Orthorhombic ZrNb3W2Pd2 from first principles

This crystal was modelled from Nb2WPd (Cmmm; itself a constructed crystal) by replacing 25% of the Nb by Zr in an ordered pattern.

Method
Structure relaxed by r2SCAN in a DFT program. Relaxed separately: the hybrid HSE06 and PBEsol.

Computing times, on virtual CPUs of a shared AMD EPYC server
Method | k-points | One run
r2SCAN | 11×11×11 | 2.3 min on 2 CPUs
PBEsol | 11×11×11 | 2.5 min on 1 CPU
r2SCAN+SOC | 11×11×11 | 2.2 min on 6 CPUs
HSE06 | 9×9×9 | 92 s on 16 CPUs
One run is the wall time to compute the 8-atom cell from scratch, at fixed geometry with those k-points, plus any analysis of its bands, orbitals and charges, which differs between methods.

HSE06 tends to make a metal's bands too wide and its moments too large, so a GGA is often nearer to measurement. The density of states is a broadened average over interpolated bands, and can be 20% or more from the value at the Fermi level itself.

Properties
Property | r2SCAN | HSE06 | PBEsol
Formation energy (eV/atom) | −0.157 | −0.187 | −0.173
Volume per atom (Å³) | 16.89 | 16.75 | 16.52
Bulk modulus (GPa) | n/a | n/a | 210
Density of states within 0.4 eV of E_F (states/eV per atom) | 0.71 | 0.57 | 0.73
Shear modulus (GPa) | n/a | n/a | 65
Debye temperature from elasticity (K) | n/a | n/a | 308

It has no band gap in r2SCAN. It has none in HSE06 either. The machine-learned potential SevenNet-l3i5 has no result, as it relaxes the crystal to another structure.

Stability
At 0 K, r2SCAN finds no imaginary vibration at the zone centre. Its r2SCAN energy of mixing from Nb2WPd and Zr2WPd in the Cmmm structure is +13 meV/atom.

Structure
Orthorhombic, Imm2 (No. 44), with a = 3.349 Å, b = 4.469 Å, c = 18.056 Å
Zr 2a (0, 0, 0.1290)
Nb 2a (0, 0, 0.6241), 2a (0, 0, 0.3739), 2a (0, 0, 0.8730)
Pd 2b (1/2, 0, 0.2543), 2b (0, 1/2, 0.2497)
W 2b (0, 1/2, 0.4971), 2b (1/2, 0, 0.4990)